Relaxed structures from a DFT study of an O vacancy near the interface of ZrO2/SiO2 on Si(001)

They can include metastable forms and reference structures, such as a clean host or a free molecule. Learned potentials proposed many of the starting structures, and made any amorphous part.

A periodic cell (H4O130Si122Zr33), relaxed in r2SCAN:
289
Lattice="10.8885 0 0 0 10.8885 0 1.0815 -0.3679 38.1182" pbc="T T T"
O 2.865 2.72 0.157
O 8.327 8.101 0.221
Si 4.044 3.846 0.3
Si 9.469 9.258 0.293
Si 1.603 1.721 0.43
Si 2.011 7.032 0.397
Si 4.109 9.37 0.434
Si 7.212 6.957 0.52
Si 7.523 1.787 0.58
Si 9.194 3.568 0.62
Si 2.836 0.04 1.629
Si 0.253 8.136 1.566
Si 8.492 0.013 1.738
Si 5.686 2.771 1.667
Si 3.041 5.451 1.741
Si 8.322 5.372 1.819
Si 5.642 8.184 1.763
Si 0.114 2.753 1.869
Si 4.282 1.368 2.993
Si 9.795 6.784 3.022
Si 1.541 9.522 3.021
Si 1.571 4.147 3.091
Si 7.042 9.564 3.068
Si 9.794 1.288 3.215
Si 6.937 4.091 3.179
Si 4.352 6.794 3.151
Si 5.639 0.02 4.406
Si 2.94 2.729 4.397
Si 2.923 8.181 4.411
Si 8.414 8.159 4.392
Si 8.36 2.698 4.465
Si 0.226 5.481 4.464
Si 0.268 10.829 4.516
Si 5.657 5.458 4.556
Si 1.618 1.365 5.813
Si 6.991 1.355 5.808
Si 4.261 4.074 5.826
Si 9.744 4.085 5.801
Si 1.579 6.838 5.809
Si 7.068 6.829 5.829
Si 4.295 9.536 5.789
Si 9.745 9.491 5.82
Si 8.372 -0.01 7.142
Si 2.962 0.013 7.187
Si 0.226 2.722 7.16
Si 5.647 2.725 7.166
Si 8.404 5.445 7.191
Si 2.921 5.465 7.163
Si 0.216 8.154 7.191
Si 5.673 8.185 7.165
Si 9.727 1.356 8.506
Si 1.572 4.11 8.524
Si 7.01 4.078 8.528
Si 4.305 6.804 8.522
Si 1.58 9.524 8.529
Si 7.038 9.541 8.536
Si 4.324 1.376 8.554
Si 9.754 6.803 8.569
Si 5.705 0.023 9.901
Si 11.068 -0.024 9.863
Si 8.36 2.704 9.884
Si 2.965 2.781 9.873
Si 5.659 5.442 9.894
Si 11.108 5.439 9.919
Si 2.961 8.176 9.888
Si 8.379 8.173 9.914
Si 1.571 1.378 11.113
Si 9.694 4.08 11.234
Si 4.362 9.536 11.231
Si 7.038 1.358 11.323
Si 4.329 4.103 11.31
Si 1.596 6.819 11.253
Si 6.999 6.811 11.261
Si 9.717 9.535 11.304
Si 2.976 0.083 12.442
Si 11.072 2.655 12.477
Si 2.976 5.515 12.644
Si 8.348 5.455 12.618
Si 11.122 8.173 12.618
Si 8.342 -0.037 12.735
Si 5.691 2.729 12.698
Si 5.69 8.184 12.665
Si 1.543 4.042 13.755
Si 1.677 9.607 13.793
Si 4.291 1.311 13.97
Si 9.793 1.326 13.976
Si 9.743 6.814 13.97
Si 7.022 4.118 14.082
Si 4.263 6.926 14.085
Si 7.012 9.483 14.191
Si 2.64 2.519 15.112
Si 10.95 5.185 15.115
Si 0.569 0.188 15.212
Si 8.74 2.967 15.248
Si 3.29 8.779 15.269
Si 5.107 10.403 15.282
Si 5.857 5.776 15.352
Si 8.253 7.851 15.497
O 1.581 1.394 15.653
O 9.859 4.086 15.727
O 7.074 6.767 15.81
H 0.855 5.818 16.191
O 3.078 3.323 16.456
O 8.201 2.196 16.587
O 11.215 10.26 16.617
H 5.385 -0.051 16.681
O 2.508 8.668 16.74
O 5.096 5.441 16.756
O 8.928 8.122 16.978
Si 1.302 9.379 17.591
O 6.499 3.612 17.904
Si 2.604 3.395 18.002
O 10.042 5.942 18.017
Si 7.87 2.764 18.069
O 1.081 4 18.104
Si 5.318 4.687 18.159
Si 9.797 7.532 18.228
O 11.24 8.263 18.273
O 2.675 1.921 18.637
O 9.24 3.511 18.558
O 3.84 4.227 18.679
Si 10.521 4.53 18.677
O 1.982 10.28 18.752
O 7.429 1.594 19.067
O 5.944 5.62 19.325
Si 2.074 0.777 19.593
O 9.007 7.777 19.652
O 0.57 1.279 19.965
O 6.626 10.165 20.052
O 10.766 4.795 20.246
Si 7.517 0.622 20.341
O 9.109 0.303 20.496
Si 6.388 5.262 20.843
O 2.945 0.603 20.94
Si 10.379 1.061 21.123
O 7.844 4.626 21.117
Si 9.217 8.056 21.243
Zr 5.972 8.884 21.389
O 5.307 4.211 21.481
O 6.362 6.734 21.541
O 10.41 9.01 21.567
O 7.072 1.261 21.746
O 3.269 5.805 21.707
O 10.023 2.454 21.941
Zr 9.749 4.516 21.858
O 4.119 8.291 21.952
O 9.359 6.659 22.116
O 7.879 8.648 22.066
O 2.887 3.181 22.218
Si 3.915 4.416 22.242
O 1.538 7.706 22.231
O 11.008 0.313 22.421
Si 3.013 7.216 22.442
O 5.29 10.395 22.664
Zr 3.219 1.076 22.86
O 11.324 4.838 23.21
Zr 0.679 9.259 23.184
Zr 7.603 6.694 23.368
O 2.564 10.003 23.411
Zr 6.551 0.915 23.655
O 4.911 2.044 23.737
O 1.618 1.831 23.812
O 3.862 4.67 23.889
O 6.482 5.086 23.876
Zr 10.432 1.573 24.047
O 8.874 4.897 23.984
O 8.403 2.034 24.102
O 3.334 7.241 24.116
O 5.888 7.68 24.089
Zr 1.895 3.841 24.226
Zr 4.422 9.249 24.232
Zr 10.433 6.029 24.824
O 11.461 7.848 24.757
O 10.64 10.637 24.843
O 8.733 7.466 24.868
O 6.266 10.153 24.963
Zr 7.526 3.665 25.092
Zr 5.037 5.991 25.053
O 3.763 0.362 25.24
O 11.004 3.122 25.338
O 1.394 5.488 25.568
O 6.588 1.686 25.71
O 2.737 3.046 25.986
O 5.621 4.079 25.959
Zr 4.596 2.261 26.083
Zr 2.131 7.329 26.101
O 3.729 8.747 26.14
O 6.705 6.276 26.426
O 3.764 6.03 26.627
O 8.612 9.741 26.635
O 9.79 6.003 26.711
Zr 8.3 7.577 26.887
Zr 10.513 10.433 26.905
Zr 6.791 10.626 26.869
O 1.495 0.802 27.017
O 8.014 3.74 27.015
O 1.271 9.125 27.005
Zr 3.039 10.447 27.034
O 9.949 1.487 27.133
Zr 0.95 2.747 27.229
O 4.794 0.698 27.542
O 6.487 8.783 27.716
Zr 6.483 4.848 27.95
O 5 3.308 28.241
O 1.85 6.864 28.185
O 9.955 7.934 28.182
O 7.354 1.05 28.343
O 10.418 3.933 28.336
Zr 8.907 2.486 28.544
O 2.308 3.73 28.451
Zr 3.277 5.501 28.614
O 7.998 6.143 28.665
Zr 9.94 5.87 28.91
O 5.192 6.262 28.991
O 2.806 9.631 29.02
O 10.607 10.349 29.028
Zr 11.704 8.528 29.144
Zr 5.67 1.733 29.385
O 0.879 1.879 29.536
O 7.274 3.43 29.551
Zr 5.787 8.229 29.552
O 5.452 10.432 29.894
O 3.738 1.457 30.034
O 11.062 6.952 30.293
Zr 2.357 2.922 30.376
O 9.243 1.87 30.462
O 2.924 5.061 30.528
O 7.389 8.14 30.576
Zr 3.606 10.309 30.69
Zr 10.883 0.489 30.774
O 9.539 4.654 30.92
O 4.422 8.403 31.065
O 0.941 9.376 31.062
O 5.827 2.505 31.421
Zr 7.907 3.241 31.574
O 1.958 0.874 31.794
O 1.046 3.684 31.837
Si 10.57 4.499 32.146
Si 7.701 8.39 32.143
O 3.494 3.348 32.277
O 7.077 4.947 32.262
Zr 11.168 7.886 32.346
O 9.168 7.853 32.423
O 9.863 0.074 32.478
O 2.413 7.197 32.451
O 7.442 9.944 32.487
Si 4.833 2.581 32.711
Zr 2.514 5.163 32.656
O 7.789 1.695 32.815
O 11.217 5.815 32.811
O 3.198 9.826 32.88
O 6.506 7.583 32.983
Si 8.385 0.232 33.113
O 4.278 1.095 33.092
Si 2.756 0.472 33.175
O 4.738 5.919 33.178
Zr 4.078 7.945 33.178
O 9.765 3.586 33.261
Si 6.383 5.927 33.308
O 5.449 3.3 34.043
O 11.201 8.719 34.153
O 1.936 0.765 34.502
O 2.413 5.19 34.622
O 8.236 0.05 34.735
O 7.199 5.81 34.715
Si 9.988 3.424 34.917
O 3.401 7.597 35.029
O 11.511 2.864 35.263
O 8.791 2.492 35.44
O 9.256 7.453 35.449
O 3.488 2.533 35.523
O 9.648 4.895 35.487
Si 1.961 1.939 35.632
Si 5.115 2.789 35.572
Si 10.748 8.13 35.58
O 6.198 1.561 35.729
Si 8.495 6.039 35.68
Si 2.425 6.435 35.654
Si 7.81 1.23 35.755
O 11.812 6.968 35.949
O 5.44 3.8 36.813
O 10.804 9.217 36.815
O 1.873 1.25 37.098
O 2.862 5.864 37.112
O 7.874 5.974 37.18
O 8.17 0.768 37.252
H 5.84 9.573 37.341
H 10.763 3.625 37.41
O 4.11 7.865 38.073

A periodic cell (H8O259Si244Zr66, charge +2), relaxed in HSE06:
577
Lattice="10.8885 10.8885 0 -10.8885 10.8885 0 1.0815 -0.3679 38.1182" pbc="T T T"
O -2.563 8.104 0.236
O -8.031 13.606 0.171
O 2.858 13.606 0.17
O -2.564 18.992 0.236
Si -1.424 9.259 0.297
Si -6.853 14.728 0.305
Si 4.035 14.728 0.302
Si -1.423 20.146 0.296
Si 1.598 1.719 0.43
Si 2.008 7.044 0.395
Si 1.598 12.607 0.428
Si 2.007 17.931 0.392
Si -3.682 6.964 0.52
Si -6.783 9.379 0.454
Si 4.107 9.379 0.457
Si -3.683 17.853 0.52
Si -1.708 3.566 0.643
Si -3.38 12.677 0.595
Si 7.51 12.677 0.594
Si -1.709 14.453 0.642
Si 0.247 8.138 1.574
Si -8.062 10.935 1.645
Si 2.827 10.935 1.645
Si 0.246 19.025 1.573
Si 3.027 5.449 1.738
Si -2.411 10.897 1.742
Si 8.478 10.896 1.74
Si -5.216 13.657 1.682
Si 5.673 13.658 1.68
Si 3.026 16.337 1.736
Si -2.579 5.376 1.828
Si -5.253 8.182 1.772
Si 5.636 8.18 1.775
Si -2.579 16.264 1.827
Si 0.105 2.749 1.874
Si 0.104 13.637 1.873
Si -1.102 6.785 3.022
Si -9.361 9.526 3.023
Si 1.528 9.526 3.025
Si -6.619 12.258 3.003
Si 4.27 12.258 3.002
Si -1.102 17.673 3.022
Si 1.56 4.147 3.09
Si -6.55 6.79 3.148
Si -3.858 9.562 3.074
Si 7.033 9.561 3.075
Si 1.559 15.036 3.089
Si -1.105 1.283 3.214
Si -3.966 4.097 3.181
Si 4.34 6.788 3.152
Si -1.107 12.173 3.216
Si -3.966 14.986 3.181
Si -7.979 8.182 4.41
Si -2.484 8.157 4.396
Si 2.911 8.181 4.411
Si -5.262 10.908 4.41
Si 5.628 10.906 4.409
Si -7.96 13.619 4.404
Si 2.927 13.619 4.402
Si -2.484 19.043 4.398
Si -2.54 2.699 4.459
Si 0.213 5.478 4.464
Si -10.634 10.826 4.52
Si 0.253 10.827 4.521
Si -2.543 13.589 4.463
Si 0.211 16.367 4.464
Si -5.249 5.457 4.559
Si -5.247 16.343 4.562
Si -1.158 4.082 5.797
Si 4.251 4.07 5.833
Si -3.835 6.827 5.826
Si 1.566 6.835 5.806
Si -6.607 9.536 5.786
Si -1.156 9.489 5.822
Si 4.284 9.534 5.787
Si -3.912 12.245 5.807
Si 6.981 12.242 5.804
Si -9.284 12.25 5.813
Si 1.603 12.253 5.812
Si -1.16 14.974 5.799
Si 4.249 14.961 5.828
Si -3.834 17.713 5.83
Si 1.564 17.726 5.805
Si -1.153 20.375 5.822
Si -2.529 10.881 7.14
Si 8.36 10.874 7.139
Si 0.212 2.72 7.157
Si -2.498 5.441 7.187
Si 2.91 5.464 7.163
Si 0.204 8.15 7.192
Si -5.231 8.184 7.161
Si 5.658 8.181 7.164
Si -7.94 10.897 7.191
Si 2.948 10.898 7.186
Si -5.257 13.606 7.177
Si 0.208 13.61 7.157
Si 5.636 13.609 7.164
Si -2.499 16.329 7.197
Si 2.904 16.352 7.159
Si 0.204 19.039 7.196
Si -1.173 1.35 8.498
Si -3.89 4.075 8.522
Si 1.563 4.104 8.516
Si -6.6 6.803 8.511
Si 4.291 6.804 8.522
Si -9.32 9.523 8.533
Si -3.868 9.544 8.526
Si 1.567 9.523 8.527
Si 7.026 9.535 8.529
Si -1.177 12.245 8.502
Si 4.312 12.261 8.549
Si -3.892 14.96 8.532
Si 1.552 15 8.516
Si -1.148 6.797 8.564
Si -6.584 12.255 8.566
Si -1.148 17.691 8.572
Si 2.941 2.776 9.882
Si -5.248 5.439 9.882
Si 0.218 5.437 9.909
Si 5.643 5.438 9.893
Si -7.94 8.167 9.889
Si -2.525 8.177 9.899
Si 2.947 8.178 9.891
Si 8.361 8.172 9.919
Si -5.198 10.898 9.911
Si 0.165 10.865 9.856
Si 5.69 10.901 9.893
Si 11.053 10.865 9.864
Si -2.543 13.585 9.891
Si 8.35 13.587 9.877
Si 2.944 13.665 9.859
Si 0.203 16.323 9.922
Si 1.546 1.371 11.127
Si 1.557 12.266 11.104
Si -1.184 4.065 11.214
Si -3.912 6.818 11.233
Si -6.539 9.512 11.238
Si 4.349 9.534 11.231
Si -1.211 14.968 11.235
Si 4.312 4.098 11.307
Si 1.583 6.816 11.254
Si 6.981 6.805 11.256
Si -1.188 9.535 11.291
Si 9.704 9.539 11.304
Si -3.865 12.235 11.328
Si 7.029 12.235 11.306
Si 4.301 14.993 11.291
Si 1.579 17.704 11.256
Si -7.927 10.955 12.437
Si 2.961 10.977 12.437
Si 0.17 2.656 12.508
Si 0.169 13.536 12.469
Si -2.525 5.474 12.55
Si 2.967 5.517 12.643
Si 0.217 8.18 12.607
Si -2.566 16.336 12.618
Si 2.951 16.388 12.648
Si 0.211 19.055 12.619
Si -5.207 8.158 12.683
Si 5.672 8.175 12.66
Si -2.56 10.833 12.739
Si 8.326 10.855 12.739
Si -5.213 13.613 12.696
Si 5.653 13.596 12.658
Si 1.552 4.041 13.77
Si -9.23 9.599 13.79
Si 1.663 9.61 13.783
Si 1.51 14.929 13.762
Si -1.167 6.811 13.946
Si -6.607 12.181 13.951
Si -1.107 12.206 13.959
Si 4.269 12.21 13.975
Si 9.766 12.207 14.017
Si 7.02 15.011 13.957
Si -1.175 17.702 13.963
Si 4.25 6.925 14.089
Si -3.89 14.999 14.084
Si 4.23 17.793 14.106
Si -3.885 9.455 14.203
Si 6.994 9.479 14.17
Si 2.657 2.505 15.115
Si 0.059 5.206 15.093
Si 2.606 13.411 15.121
Si 0.01 16.064 15.114
Si 0.579 0.191 15.225
Si -2.175 3.056 15.184
Si 0.555 11.079 15.2
Si -2.175 13.83 15.236
Si -4.995 5.724 15.27
Si -7.616 8.78 15.27
Si 3.279 8.784 15.252
Si -5.788 10.394 15.273
Si 5.096 10.403 15.258
Si 5.851 5.778 15.362
Si -2.659 7.8 15.509
Si 8.231 7.861 15.488
O 1.566 1.413 15.663
O -1.055 4.123 15.718
O 1.561 12.283 15.669
O -1.076 14.964 15.716
O 7.065 6.774 15.802
O -3.856 6.723 15.867
H 0.812 5.846 16.192
H 0.791 16.694 16.203
O 3.156 3.277 16.458
O 3 14.21 16.51
O 0.31 10.256 16.601
O -2.679 13.02 16.569
O 8.035 13.37 16.644
O 0.332 21.162 16.637
O 2.513 8.693 16.733
H -5.516 10.823 16.675
H 5.384 10.83 16.66
O 5.252 15.969 16.707
O 2.497 19.534 16.746
O 5.13 5.452 16.79
O -1.943 8.023 16.981
O -1.998 19.05 16.975
Si 1.31 9.409 17.572
Si 1.291 20.244 17.594
O -4.43 14.4 17.841
Si 2.728 3.358 18.009
Si -3.073 13.557 18.04
Si 2.362 14.299 17.986
O 0.857 14.84 18.04
O -0.968 16.839 18.02
O -0.762 5.916 18.11
O 1.276 4.096 18.152
Si -1.048 7.523 18.243
Si 8.397 13.439 18.161
Si -5.507 15.545 18.161
Si 4.898 15.758 18.198
Si -1.144 18.438 18.222
O 0.323 19.125 18.245
O 0.374 8.284 18.27
O -1.255 3.369 18.611
O -8.201 12.767 18.62
O -1.784 14.387 18.58
O 3.934 4.171 18.713
O 1.993 10.351 18.701
O 2.639 12.926 18.748
Si -0.54 15.423 18.687
O 3.451 15.398 18.674
Si -0.11 4.602 18.788
O -8.917 10.242 18.763
O -3.496 12.377 19.034
O 7.41 12.682 19.108
O 6.067 15.901 19.224
O 6.051 5.543 19.333
O -1.848 7.776 19.649
Si -8.795 11.632 19.588
Si 2.051 11.686 19.62
O -1.901 18.703 19.656
O 0.595 1.254 19.975
O 6.631 10.254 20.029
O 0.537 12.14 19.981
O -4.269 10.08 20.087
O -0.221 15.667 20.237
Si -3.397 11.442 20.339
O -0.004 4.809 20.354
O 9.11 11.318 20.412
Si 7.503 11.568 20.382
O -1.799 11.17 20.524
Si -4.452 5.044 20.882
O -7.925 11.478 20.928
O 2.933 11.49 20.946
Si -4.495 16.123 20.885
Si -0.48 1.069 21.142
O -3.003 4.424 21.107
Si -0.533 11.931 21.151
O -3.062 15.483 21.226
Si -1.69 8.002 21.251
Zr 5.978 8.879 21.344
Si -1.691 18.928 21.256
O -4.509 6.584 21.352
Zr -4.953 8.802 21.412
O 5.27 14.999 21.517
O -5.602 15.1 21.508
O 6.36 6.722 21.551
O -0.505 19.881 21.601
O -6.809 8.208 21.729
O -0.53 8.953 21.669
O -3.85 12.103 21.731
O 3.265 16.642 21.739
O 3.258 5.795 21.754
O 7.072 12.215 21.761
Zr -1.102 4.493 21.935
Zr -1.156 15.386 21.906
O -0.813 2.455 21.959
O 4.159 8.27 21.957
O 7.852 8.648 22.044
O -0.864 13.329 21.963
O -1.577 6.577 22.068
O -3.045 8.529 22.066
O -1.565 17.533 22.119
O 2.882 3.17 22.247
O 1.565 7.727 22.235
O 1.525 18.56 22.239
Si 3.901 4.406 22.28
O 2.851 14.051 22.262
Si 3.892 15.263 22.3
O 0.111 11.178 22.435
O 10.977 11.172 22.431
Si 3.013 18.093 22.409
Si 3.03 7.221 22.464
O -5.573 10.305 22.681
O 5.41 10.314 22.665
Zr -7.71 11.936 22.843
Zr 3.148 11.94 22.885
Zr 0.688 9.242 23.216
O 0.407 15.722 23.23
Zr 0.687 20.114 23.192
O 0.436 4.834 23.253
Zr -3.28 6.685 23.376
O -8.306 9.962 23.352
O 2.586 9.976 23.379
Zr -3.307 17.553 23.392
Zr -4.312 11.757 23.637
Zr 6.586 11.776 23.671
O -5.994 12.854 23.705
O 4.895 12.864 23.698
O 1.611 1.818 23.799
O 1.589 12.716 23.824
O 3.862 4.632 23.93
O -4.403 5.072 23.879
O 3.856 15.518 23.937
O -4.408 15.945 23.931
O -2.006 4.891 23.987
O -5.01 7.673 23.972
O -2.023 15.791 24.013
Zr -0.441 1.547 24.089
O 3.357 7.24 24.129
O 5.894 7.646 24.141
Zr -0.465 12.441 24.074
O -2.484 12.901 24.096
O 8.425 12.902 24.103
O 3.376 18.158 24.073
Zr 4.447 9.224 24.234
Zr 1.881 3.831 24.27
Zr -6.477 9.266 24.281
Zr 1.844 14.735 24.265
O 0.579 7.838 24.771
Zr -0.468 16.94 24.835
O 0.579 18.744 24.766
Zr -0.447 6.034 24.857
O -2.163 7.45 24.852
O -0.243 10.63 24.856
O 10.659 10.627 24.858
O -2.167 18.353 24.866
O -4.654 10.165 25
O 6.232 10.184 25.006
Zr 5.045 5.96 25.1
Zr -3.373 14.533 25.137
Zr 7.517 14.544 25.117
Zr 5.046 16.869 25.056
O -7.172 11.203 25.191
O 3.717 11.244 25.177
O 0.136 3.091 25.359
O 0.113 13.987 25.357
O 1.395 5.495 25.578
O -4.298 12.581 25.645
O 6.587 12.605 25.642
O 1.382 16.394 25.555
Zr -6.33 13.098 25.859
Zr 4.547 13.117 25.86
O 2.73 3.024 25.996
O 2.718 13.928 25.991
O -5.291 14.918 26.034
O 5.606 14.949 25.995
Zr 2.155 7.33 26.14
O 3.72 8.79 26.131
Zr 2.142 18.215 26.135
O -7.169 8.768 26.16
O -4.194 6.319 26.401
O 6.71 6.282 26.449
O 3.769 6.053 26.633
O -2.28 9.778 26.626
O 8.604 9.783 26.635
O 3.767 16.937 26.593
O -1.106 6.023 26.713
O -1.099 16.913 26.708
Zr -2.581 7.61 26.888
Zr 8.306 7.599 26.89
Zr -0.362 10.437 26.927
Zr 10.521 10.434 26.929
Zr -4.073 10.668 26.889
Zr 6.804 10.657 26.898
O 1.483 0.799 27.005
O -2.889 3.782 27.008
O 1.291 9.141 27.005
Zr 3.029 10.482 27.036
O 1.477 11.688 26.991
O -2.891 14.652 27.032
O 1.29 20.029 27.011
Zr -7.864 10.474 27.063
O -0.946 1.481 27.159
O -0.951 12.368 27.16
Zr 0.949 2.742 27.282
Zr 0.94 13.629 27.271
O -6.162 11.771 27.468
O 4.726 11.774 27.46
O -4.376 8.84 27.702
O 6.505 8.832 27.702
Zr -4.385 4.936 27.979
Zr -4.373 15.812 28.02
O -0.905 7.96 28.137
O -0.904 18.85 28.139
O 1.922 6.898 28.192
O 1.912 17.773 28.176
O -0.494 3.95 28.326
O -3.61 12.037 28.318
O 7.277 12.044 28.307
O -0.491 14.833 28.327
O 2.264 14.658 28.444
O 2.268 3.775 28.451
Zr 8.895 13.401 28.537
O 4.935 14.542 28.514
Zr 3.369 5.486 28.641
O -2.87 6.215 28.644
Zr -1.988 13.393 28.55
O -5.955 14.547 28.567
Zr 3.364 16.366 28.619
O -2.853 17.09 28.671
Zr -0.936 5.894 28.896
Zr -0.923 16.779 28.892
O -5.675 6.392 28.958
O 5.221 6.392 28.986
O -8.09 9.7 29.027
O 2.8 9.714 29.015
O -0.257 10.352 29.015
O 10.633 10.354 29.016
Zr 0.843 8.533 29.133
Zr 0.839 19.42 29.135
Zr 5.618 12.786 29.35
Zr -5.268 12.78 29.365
O 0.9 1.899 29.516
Zr -5.095 8.327 29.549
O 0.894 12.784 29.515
O 7.306 14.379 29.54
Zr 5.794 8.329 29.554
O -3.575 14.366 29.56
O -5.465 10.497 29.805
O 5.425 10.506 29.798
O -7.147 12.41 30.034
O 3.741 12.42 30.025
O 0.168 6.969 30.253
O 0.178 17.854 30.255
Zr 2.353 2.976 30.364
O -1.634 12.761 30.434
O 9.251 12.77 30.419
Zr 2.346 13.864 30.359
O 2.892 5.111 30.517
O 2.901 15.998 30.5
O -3.495 8.219 30.557
O 7.398 8.229 30.555
Zr -7.255 10.372 30.684
Zr 3.631 10.379 30.673
Zr 0.006 11.387 30.755
Zr 10.895 11.391 30.753
O -1.329 4.661 30.925
O -1.327 15.545 30.929
O 0.924 9.379 31.041
O 0.917 20.27 31.044
O -6.438 8.493 31.064
O 4.445 8.501 31.062
O -5.031 13.403 31.417
O 5.855 13.413 31.404
Zr -2.957 14.155 31.579
Zr 7.927 14.159 31.565
O 1.955 0.886 31.768
O 1.072 3.707 31.84
O 1.957 11.778 31.762
O 1.075 14.601 31.839
Si -0.294 4.519 32.149
Si -3.166 8.429 32.125
Si 7.723 8.433 32.124
O 3.528 3.409 32.227
O 3.528 14.3 32.221
Si -0.293 15.409 32.152
O -3.801 4.955 32.265
Zr 0.286 7.909 32.34
O -3.803 15.84 32.27
Zr 0.286 18.798 32.34
O 2.434 7.233 32.434
O -1.701 7.881 32.378
O 9.882 11.002 32.446
O 2.437 18.121 32.431
O -1.7 18.773 32.379
O -3.418 9.976 32.493
O 7.469 9.978 32.495
O -1.002 10.991 32.451
Zr 2.537 5.204 32.646
Zr 2.539 16.094 32.639
Si -6.049 13.503 32.69
Si 4.84 13.506 32.682
O 0.361 5.847 32.777
O -3.053 12.617 32.804
O 7.829 12.622 32.793
O 0.361 16.736 32.78
O 6.534 7.61 32.948
O -7.682 9.861 32.863
O 3.205 9.864 32.86
O -4.354 7.609 32.953
O -6.629 12.022 33.046
O 4.262 12.025 33.036
Si -2.469 11.152 33.108
Si 8.415 11.159 33.103
O 4.757 5.973 33.156
Zr -6.805 7.982 33.165
Zr 4.08 7.985 33.164
Si -8.141 11.387 33.157
Si 2.75 11.391 33.151
O 4.759 16.859 33.154
O -1.087 3.62 33.274
Si -4.485 5.961 33.294
Si 6.401 5.963 33.294
O -1.085 14.507 33.276
O -5.452 14.2 34.036
O 5.437 14.201 34.03
O 0.3 8.73 34.138
O 0.3 19.621 34.138
O 1.93 0.799 34.48
O 1.932 11.693 34.474
O 2.439 5.238 34.598
O 2.441 16.125 34.591
O -3.678 5.847 34.703
O -2.615 10.972 34.727
O 8.273 10.981 34.723
O -3.681 16.74 34.703
Si -0.88 3.451 34.93
Si -0.881 14.338 34.933
O 3.421 7.638 35.007
O 3.422 18.524 35.006
O 0.639 2.89 35.285
O 0.64 13.78 35.286
O -1.622 7.468 35.448
O -2.073 13.399 35.443
O 8.814 13.404 35.442
O -1.621 18.355 35.448
O 3.498 2.529 35.522
O -1.239 4.917 35.496
O 3.499 13.42 35.519
O -1.243 15.803 35.497
Si 1.969 1.949 35.635
Si 2.448 6.476 35.637
Si -0.134 8.147 35.574
Si 1.97 12.838 35.633
Si -5.766 13.679 35.566
Si 5.122 13.681 35.561
Si 2.448 17.362 35.634
Si -0.133 19.034 35.573
Si -2.39 6.062 35.681
O -4.668 12.465 35.701
O 6.22 12.468 35.699
Si -2.392 16.951 35.681
Si -3.058 12.142 35.751
Si 7.831 12.147 35.75
O 0.945 7 35.923
O 0.945 17.885 35.919
O -0.083 9.217 36.821
O -5.448 14.672 36.821
O 5.439 14.673 36.818
O -0.081 20.103 36.82
O 1.885 1.245 37.091
O 2.875 5.905 37.095
O 1.888 12.132 37.089
O 2.874 16.791 37.092
O -3.018 5.997 37.175
O -3.02 16.887 37.175
O -2.724 11.686 37.253
O 8.166 11.689 37.251
H -0.153 3.623 37.429
H -5.053 9.586 37.363
H 5.839 9.586 37.367
H -0.152 14.508 37.429
O -6.786 7.883 38.095
O 4.104 7.883 38.097
